Relaxed structures from a DFT study of SiHMe3 adsorbed on AlN(0001), with NH2 on three in four of the top Al atoms and NH3 on the rest

They can include metastable forms and reference structures, such as a clean host or a free molecule. Learned potentials proposed many of the starting structures, and made any amorphous part.

A slab (Al48C3H46N60Si), relaxed in r2SCAN+rVV10 with the first 57 atoms held:
158
Lattice="10.7517 0 0 -5.3759 9.3113 0 0 0 33" pbc="T T F"
H 1.787 0.009 5
H -0.886 1.552 5
H 1.786 3.095 5
H 7.163 3.113 5
H 4.49 4.656 5
H 1.787 6.216 5
H 7.163 6.199 5
H -0.885 7.759 5
H 1.787 9.303 5
N 7.169 0.002 6.022
N 4.48 1.552 6.023
N 9.854 1.552 6.022
N 1.793 3.106 6.022
N 7.169 3.103 6.022
N -0.896 4.656 6.023
N 4.478 4.656 6.022
N -3.583 6.209 6.023
N 1.793 6.206 6.022
N -0.897 7.76 6.023
N 4.48 7.759 6.023
N -3.583 9.31 6.023
Al 3.621 0.063 6.587
Al 0.896 1.552 6.617
Al 6.199 1.552 6.587
Al 3.62 3.041 6.587
Al -1.755 3.167 6.587
Al 0.823 4.656 6.587
Al 6.272 4.656 6.617
Al -1.755 6.144 6.587
Al 3.62 6.271 6.587
Al 0.896 7.76 6.617
Al 6.199 7.759 6.587
Al 3.621 9.248 6.587
N 3.584 0 8.482
N 8.96 0 8.482
N 0.896 1.552 8.482
N 6.272 1.552 8.482
N -1.792 3.104 8.482
N 3.584 3.104 8.482
N 0.896 4.656 8.482
N 6.272 4.656 8.482
N -1.792 6.207 8.482
N 3.584 6.207 8.482
N -4.48 7.759 8.482
N 0.896 7.759 8.482
Al 1.792 0 9.07
Al 7.168 0 9.07
Al -0.896 1.552 9.07
Al 4.48 1.552 9.07
Al 1.792 3.104 9.07
Al 7.168 3.104 9.07
Al -0.896 4.656 9.07
Al 4.48 4.656 9.07
Al -3.584 6.207 9.07
Al 1.792 6.207 9.07
Al -0.896 7.759 9.07
Al 4.48 7.759 9.07
N 1.791 0.007 10.946
N 7.163 6.203 10.946
N -0.89 7.757 10.945
N 7.164 -0.001 10.951
N -0.892 1.549 10.952
N 4.48 1.554 10.958
N 1.787 3.103 10.951
N 7.169 3.108 10.952
N -0.895 4.654 10.958
N 4.484 4.651 10.951
N 1.794 6.213 10.951
N 4.478 7.759 10.957
Al 8.954 0.003 11.567
Al 0.895 1.554 11.583
Al 6.277 1.556 11.566
Al 3.575 3.107 11.567
Al 8.96 3.096 11.567
Al 0.903 4.661 11.565
Al 6.271 4.654 11.583
Al -1.798 6.212 11.553
Al 3.587 6.199 11.565
Al -4.473 7.762 11.553
Al 0.897 7.76 11.58
Al -1.793 9.304 11.554
N 0.902 4.675 13.45
N -1.803 6.212 13.428
N 3.599 6.193 13.449
N -4.47 7.768 13.428
N -1.789 9.299 13.429
N 0.896 1.554 13.462
N 6.274 1.565 13.451
N -1.783 3.094 13.452
N 3.563 3.1 13.452
N 6.271 4.655 13.462
N 0.897 7.761 13.458
N 3.572 9.307 13.452
Al 4.473 1.546 13.971
Al -0.899 4.664 13.968
Al 4.49 7.757 13.97
Al 1.801 0.004 14.064
Al 7.153 0.007 14.085
Al 9.859 1.537 14.09
Al 1.768 3.112 14.087
Al 7.178 3.113 14.089
Al 4.486 4.632 14.086
Al 1.811 6.226 14.076
Al 7.16 6.213 14.064
Al -0.896 7.749 14.064
N 7.001 0.048 15.93
N 1.874 0.094 15.926
N 9.889 1.379 15.935
N 4.418 1.473 15.903
N 1.575 3.156 15.929
N 7.298 3.215 15.934
N 4.538 4.445 15.928
N -0.938 4.743 15.899
N 7.045 6.228 15.927
N 1.945 6.372 15.916
N -0.85 7.639 15.928
N 4.583 7.74 15.902
H 1.02 0.553 16.241
H 5.209 0.897 16.217
H 3.517 1.028 16.178
H -1.834 4.347 16.212
H 7.07 5.259 16.241
H -0.874 5.745 16.174
H 5.422 7.183 16.174
H -0.028 8.16 16.236
H 4.687 8.711 16.221
H 4.506 2.427 16.267
H -0.157 4.191 16.266
H 3.716 7.336 16.268
H 7.188 0.9 16.437
H 9.057 1.093 16.428
H 7.957 2.626 16.421
H 1.801 4.004 16.427
H 3.685 4.211 16.416
H 2.559 5.736 16.403
H -2.92 6.656 16.401
H -1.619 8.103 16.398
H -3.522 8.509 16.397
H 1.975 8.556 16.436
H -0.355 2.074 16.467
H 1.872 2.369 16.491
H 6.442 3.306 16.465
H 5.064 5.095 16.497
H 1.103 6.488 16.465
H -0.056 6.361 18.391
H 2.602 4.753 18.452
H 2.601 7.819 18.46
H -0.278 4.832 19.247
C 0.207 5.809 19.297
H 3.975 7.23 19.401
C 2.886 7.316 19.387
Si 2.057 5.645 19.521
H -0.228 6.349 20.143
H 2.591 7.962 20.219
C 2.445 4.853 21.169
H 1.986 3.865 21.253
H 3.521 4.732 21.307
H 2.07 5.465 21.993

A slab (Al48C3H46N60Si), relaxed in r2SCAN+rVV10 with the first 57 atoms held:
158
Lattice="10.7517 0 0 -5.3759 9.3113 0 0 0 33" pbc="T T F"
H 1.787 0.009 5
H -0.886 1.552 5
H 1.786 3.095 5
H 7.163 3.113 5
H 4.49 4.656 5
H 1.787 6.216 5
H 7.163 6.199 5
H -0.885 7.759 5
H 1.787 9.303 5
N 7.169 0.002 6.022
N 4.48 1.552 6.023
N 9.854 1.552 6.022
N 1.793 3.106 6.022
N 7.169 3.103 6.022
N -0.896 4.656 6.023
N 4.478 4.656 6.022
N -3.583 6.209 6.023
N 1.793 6.206 6.022
N -0.897 7.76 6.023
N 4.48 7.759 6.023
N -3.583 9.31 6.023
Al 3.621 0.063 6.587
Al 0.896 1.552 6.617
Al 6.199 1.552 6.587
Al 3.62 3.041 6.587
Al -1.755 3.167 6.587
Al 0.823 4.656 6.587
Al 6.272 4.656 6.617
Al -1.755 6.144 6.587
Al 3.62 6.271 6.587
Al 0.896 7.76 6.617
Al 6.199 7.759 6.587
Al 3.621 9.248 6.587
N 3.584 0 8.482
N 8.96 0 8.482
N 0.896 1.552 8.482
N 6.272 1.552 8.482
N -1.792 3.104 8.482
N 3.584 3.104 8.482
N 0.896 4.656 8.482
N 6.272 4.656 8.482
N -1.792 6.207 8.482
N 3.584 6.207 8.482
N -4.48 7.759 8.482
N 0.896 7.759 8.482
Al 1.792 0 9.07
Al 7.168 0 9.07
Al -0.896 1.552 9.07
Al 4.48 1.552 9.07
Al 1.792 3.104 9.07
Al 7.168 3.104 9.07
Al -0.896 4.656 9.07
Al 4.48 4.656 9.07
Al -3.584 6.207 9.07
Al 1.792 6.207 9.07
Al -0.896 7.759 9.07
Al 4.48 7.759 9.07
N 1.79 0.007 10.945
N 7.163 6.203 10.946
N -0.889 7.756 10.946
N -0.893 1.549 10.952
N 4.481 1.554 10.958
N 1.786 3.103 10.95
N 7.169 3.108 10.951
N -0.895 4.654 10.958
N 4.484 4.652 10.951
N 1.794 6.213 10.951
N 4.478 7.759 10.958
N 1.788 9.309 10.952
Al 8.954 0.003 11.568
Al 0.895 1.553 11.582
Al 6.279 1.556 11.566
Al 3.575 3.107 11.564
Al 8.961 3.097 11.568
Al 0.903 4.662 11.566
Al 6.271 4.654 11.582
Al -1.798 6.211 11.553
Al 3.585 6.199 11.567
Al -4.474 7.762 11.553
Al 0.898 7.759 11.583
Al -1.793 9.303 11.551
N 3.563 3.099 13.448
N -1.804 6.212 13.428
N -4.47 7.767 13.428
N -1.79 9.297 13.426
N 0.895 1.553 13.46
N 6.275 1.564 13.451
N -1.782 3.095 13.453
N 0.902 4.676 13.45
N 6.272 4.654 13.461
N 3.598 6.192 13.451
N 0.898 7.759 13.463
N 3.572 9.307 13.454
Al 4.473 1.544 13.961
Al -0.898 4.665 13.971
Al 4.489 7.757 13.971
Al 1.801 0.004 14.062
Al 7.154 0.005 14.09
Al 9.859 1.538 14.09
Al 1.767 3.111 14.082
Al 7.179 3.113 14.09
Al 4.486 4.63 14.082
Al 1.811 6.224 14.087
Al 7.16 6.213 14.064
Al -0.897 7.749 14.064
N 1.873 0.095 15.925
N 7 0.06 15.935
N 9.89 1.38 15.935
N 4.415 1.475 15.891
N 1.574 3.157 15.922
N 7.297 3.217 15.934
N 4.542 4.437 15.922
N -0.933 4.75 15.902
N 7.045 6.23 15.926
N 1.948 6.363 15.929
N -0.853 7.642 15.926
N 4.579 7.744 15.903
H 1.017 0.553 16.237
H 5.206 0.899 16.207
H 3.513 1.03 16.162
H 4.503 2.434 16.242
H -1.828 4.356 16.216
H 7.074 5.26 16.239
H -0.867 5.753 16.177
H 5.414 7.183 16.178
H -0.028 8.153 16.24
H 4.686 8.716 16.219
H -0.152 4.195 16.265
H 3.708 7.345 16.266
H 7.177 0.926 16.422
H 9.053 1.099 16.423
H 7.959 2.64 16.432
H 1.806 4.005 16.417
H 3.689 4.211 16.412
H 2.575 5.739 16.417
H -2.918 6.659 16.396
H -1.619 8.106 16.399
H -3.526 8.508 16.394
H -0.357 2.078 16.467
H 1.864 2.37 16.487
H 6.442 3.317 16.466
H 5.073 5.082 16.491
H 1.12 6.495 16.496
H 1.974 8.585 16.469
H 2.533 1.243 18.389
H 5.361 2.394 18.419
H 2.908 4.296 18.493
C 2.335 1.747 19.339
C 5.162 2.965 19.329
H 5.745 3.887 19.277
H 1.263 1.952 19.386
Si 3.336 3.313 19.536
H 2.572 1.041 20.139
H 5.538 2.378 20.172
C 3.015 4.086 21.209
H 1.957 4.322 21.341
H 3.581 5.011 21.335
H 3.307 3.405 22.013

A slab (Al48C3H46N60Si), relaxed in r2SCAN+rVV10 with the first 57 atoms held:
158
Lattice="10.7517 0 0 -5.3759 9.3113 0 0 0 33" pbc="T T F"
H 1.787 0.009 5
H -0.886 1.552 5
H 1.786 3.095 5
H 7.163 3.113 5
H 4.49 4.656 5
H 1.787 6.216 5
H 7.163 6.199 5
H -0.885 7.759 5
H 1.787 9.303 5
N 7.169 0.002 6.022
N 4.48 1.552 6.023
N 9.854 1.552 6.022
N 1.793 3.106 6.022
N 7.169 3.103 6.022
N -0.896 4.656 6.023
N 4.478 4.656 6.022
N -3.583 6.209 6.023
N 1.793 6.206 6.022
N -0.897 7.76 6.023
N 4.48 7.759 6.023
N -3.583 9.31 6.023
Al 3.621 0.063 6.587
Al 0.896 1.552 6.617
Al 6.199 1.552 6.587
Al 3.62 3.041 6.587
Al -1.755 3.167 6.587
Al 0.823 4.656 6.587
Al 6.272 4.656 6.617
Al -1.755 6.144 6.587
Al 3.62 6.271 6.587
Al 0.896 7.76 6.617
Al 6.199 7.759 6.587
Al 3.621 9.248 6.587
N 3.584 0 8.482
N 8.96 0 8.482
N 0.896 1.552 8.482
N 6.272 1.552 8.482
N -1.792 3.104 8.482
N 3.584 3.104 8.482
N 0.896 4.656 8.482
N 6.272 4.656 8.482
N -1.792 6.207 8.482
N 3.584 6.207 8.482
N -4.48 7.759 8.482
N 0.896 7.759 8.482
Al 1.792 0 9.07
Al 7.168 0 9.07
Al -0.896 1.552 9.07
Al 4.48 1.552 9.07
Al 1.792 3.104 9.07
Al 7.168 3.104 9.07
Al -0.896 4.656 9.07
Al 4.48 4.656 9.07
Al -3.584 6.207 9.07
Al 1.792 6.207 9.07
Al -0.896 7.759 9.07
Al 4.48 7.759 9.07
N 1.789 0.005 10.947
N 1.788 3.101 10.948
N 4.486 4.654 10.948
N 1.791 6.213 10.948
N 7.165 6.202 10.948
N -0.89 7.76 10.947
N 7.165 -0.001 10.954
N -0.894 1.551 10.954
N 4.481 1.553 10.957
N 7.168 3.107 10.954
N -0.896 4.654 10.957
N 4.479 7.76 10.957
Al 8.955 0.003 11.57
Al 0.895 1.553 11.582
Al 6.277 1.554 11.57
Al 3.579 3.109 11.559
Al 8.959 3.099 11.571
Al 0.902 4.659 11.559
Al 6.272 4.654 11.584
Al -1.795 6.213 11.556
Al 3.583 6.201 11.559
Al -4.474 7.76 11.556
Al 0.897 7.761 11.582
Al -1.794 9.307 11.556
N 3.574 3.108 13.438
N 0.904 4.664 13.438
N -1.795 6.215 13.432
N 3.587 6.197 13.438
N -4.473 7.759 13.432
N -1.796 9.306 13.432
N 0.894 1.554 13.461
N 6.272 1.56 13.459
N -1.786 3.101 13.46
N 6.272 4.652 13.464
N 0.898 7.762 13.463
N 3.577 9.307 13.458
Al 4.468 1.551 13.976
Al -0.892 4.668 13.976
Al 4.488 7.75 13.977
Al 7.157 0.003 14.091
Al 9.859 1.541 14.086
Al 1.782 3.107 14.07
Al 7.176 3.111 14.093
Al 4.483 4.646 14.073
Al -3.583 6.21 14.072
Al 1.799 6.217 14.072
Al -0.898 7.759 14.071
Al -3.582 9.31 14.07
N 1.822 0.059 15.932
N 7.024 0.051 15.937
N 9.897 1.405 15.931
N 4.378 1.56 15.913
N 1.687 3.142 15.934
N 7.266 3.199 15.937
N 4.503 4.543 15.936
N -0.829 4.751 15.911
N 7.107 6.21 15.932
N 1.885 6.291 15.934
N -0.864 7.706 15.932
N 4.526 7.669 15.914
H 0.928 0.463 16.218
H 3.491 1.098 16.192
H 4.402 2.545 16.228
H 0.016 4.244 16.224
H 7.195 5.237 16.229
H -0.786 5.752 16.185
H 5.371 7.134 16.194
H 3.661 7.195 16.228
H -0.065 8.268 16.229
H 5.168 1.035 16.293
H 1.652 2.204 16.32
H -1.667 4.332 16.315
H 5.33 4.98 16.328
H 1.095 6.783 16.337
H 4.585 8.616 16.296
H 7.16 0.949 16.381
H 9.051 1.098 16.391
H 7.984 2.691 16.431
H 2.517 3.541 16.362
H 3.742 5.047 16.378
H 1.841 5.379 16.373
H -2.864 6.668 16.387
H -1.651 8.154 16.387
H -3.545 8.467 16.391
H -0.423 2.118 16.503
H 6.445 3.264 16.524
H 2.036 8.637 16.525
H -1.619 3.061 18.428
H 1.149 4.367 18.367
H 0.905 1.356 18.553
H 0 5.463 19.145
C 0.545 4.523 19.264
C 0.342 1.465 19.483
Si -0.607 3.076 19.53
H -0.327 0.605 19.568
H 1.228 4.636 20.11
H 1.055 1.413 20.31
C -1.529 3.251 21.148
H -2.102 4.18 21.178
H 8.526 2.425 21.301
H -0.835 3.261 21.992

A slab (Al48C3H46N60Si), relaxed in r2SCAN+rVV10 with the first 57 atoms held:
158
Lattice="10.7517 0 0 -5.3759 9.3113 0 0 0 33" pbc="T T F"
H 1.787 0.009 5
H -0.886 1.552 5
H 1.786 3.095 5
H 7.163 3.113 5
H 4.49 4.656 5
H 1.787 6.216 5
H 7.163 6.199 5
H -0.885 7.759 5
H 1.787 9.303 5
N 7.169 0.002 6.022
N 4.48 1.552 6.023
N 9.854 1.552 6.022
N 1.793 3.106 6.022
N 7.169 3.103 6.022
N -0.896 4.656 6.023
N 4.478 4.656 6.022
N -3.583 6.209 6.023
N 1.793 6.206 6.022
N -0.897 7.76 6.023
N 4.48 7.759 6.023
N -3.583 9.31 6.023
Al 3.621 0.063 6.587
Al 0.896 1.552 6.617
Al 6.199 1.552 6.587
Al 3.62 3.041 6.587
Al -1.755 3.167 6.587
Al 0.823 4.656 6.587
Al 6.272 4.656 6.617
Al -1.755 6.144 6.587
Al 3.62 6.271 6.587
Al 0.896 7.76 6.617
Al 6.199 7.759 6.587
Al 3.621 9.248 6.587
N 3.584 0 8.482
N 8.96 0 8.482
N 0.896 1.552 8.482
N 6.272 1.552 8.482
N -1.792 3.104 8.482
N 3.584 3.104 8.482
N 0.896 4.656 8.482
N 6.272 4.656 8.482
N -1.792 6.207 8.482
N 3.584 6.207 8.482
N -4.48 7.759 8.482
N 0.896 7.759 8.482
Al 1.792 0 9.07
Al 7.168 0 9.07
Al -0.896 1.552 9.07
Al 4.48 1.552 9.07
Al 1.792 3.104 9.07
Al 7.168 3.104 9.07
Al -0.896 4.656 9.07
Al 4.48 4.656 9.07
Al -3.584 6.207 9.07
Al 1.792 6.207 9.07
Al -0.896 7.759 9.07
Al 4.48 7.759 9.07
N 1.79 0.007 10.945
N 7.163 6.203 10.945
N -0.889 7.757 10.946
N -0.893 1.549 10.951
N 4.481 1.554 10.958
N 1.787 3.103 10.951
N 7.169 3.108 10.951
N -0.894 4.654 10.958
N 4.483 4.652 10.951
N 1.794 6.212 10.951
N 4.478 7.759 10.958
N 1.788 9.31 10.951
Al 8.953 0.004 11.567
Al 0.895 1.554 11.582
Al 6.278 1.556 11.567
Al 3.576 3.107 11.567
Al 8.96 3.097 11.567
Al 0.903 4.661 11.567
Al 6.271 4.654 11.582
Al -1.797 6.211 11.552
Al 3.585 6.199 11.567
Al -4.474 7.762 11.552
Al 0.898 7.759 11.582
Al -1.792 9.305 11.552
N -1.803 6.212 13.426
N -4.471 7.768 13.426
N -1.79 9.299 13.426
N 0.895 1.554 13.461
N 6.275 1.564 13.452
N -1.783 3.095 13.452
N 3.565 3.1 13.452
N 0.902 4.674 13.453
N 6.27 4.654 13.461
N 3.597 6.193 13.453
N 0.898 7.759 13.461
N 3.572 9.309 13.452
Al 4.475 1.545 13.968
Al -0.899 4.664 13.968
Al 4.489 7.759 13.968
Al 1.8 0.004 14.059
Al 7.154 0.005 14.091
Al 9.858 1.538 14.091
Al 1.769 3.11 14.086
Al 7.179 3.113 14.091
Al 4.486 4.632 14.087
Al 1.809 6.225 14.087
Al 7.16 6.213 14.059
Al -0.896 7.75 14.059
N 1.875 0.092 15.921
N 7.004 0.056 15.934
N 9.89 1.382 15.934
N 4.421 1.469 15.898
N 1.582 3.162 15.929
N 7.298 3.22 15.934
N 4.534 4.445 15.929
N -0.939 4.749 15.899
N 7.048 6.235 15.921
N 1.948 6.36 15.929
N -0.859 7.643 15.921
N 4.581 7.751 15.898
H 1.029 0.56 16.243
H 5.206 0.885 16.214
H 3.516 1.028 16.168
H -1.837 4.363 16.214
H 7.064 5.268 16.244
H -0.867 5.754 16.168
H 5.416 7.188 16.168
H -0.031 8.142 16.244
H 4.695 8.723 16.213
H 4.514 2.418 16.271
H -0.164 4.194 16.272
H 3.713 7.358 16.272
H 7.174 0.919 16.427
H 9.056 1.099 16.426
H 7.961 2.64 16.427
H 1.785 4.033 16.4
H 3.679 4.186 16.401
H 2.6 5.749 16.401
H -2.905 6.656 16.381
H -1.624 8.122 16.381
H -3.535 8.501 16.382
H -0.353 2.076 16.468
H 1.887 2.394 16.512
H 6.443 3.312 16.469
H 5.048 5.093 16.512
H 1.13 6.481 16.512
H 1.973 8.58 16.469
H 3.17 0.205 18.328
H -1.395 6.491 18.333
H 6.332 7.294 18.314
C 3.301 0.121 19.41
C -1.543 6.411 19.414
C 6.326 7.459 19.395
H 4.36 0.267 19.636
H -1.945 5.419 19.631
H 5.666 8.303 19.608
H 2.743 0.939 19.873
H -0.561 6.486 19.886
H 5.894 6.569 19.86
Si -2.686 7.768 20.012
H -2.697 7.768 21.504
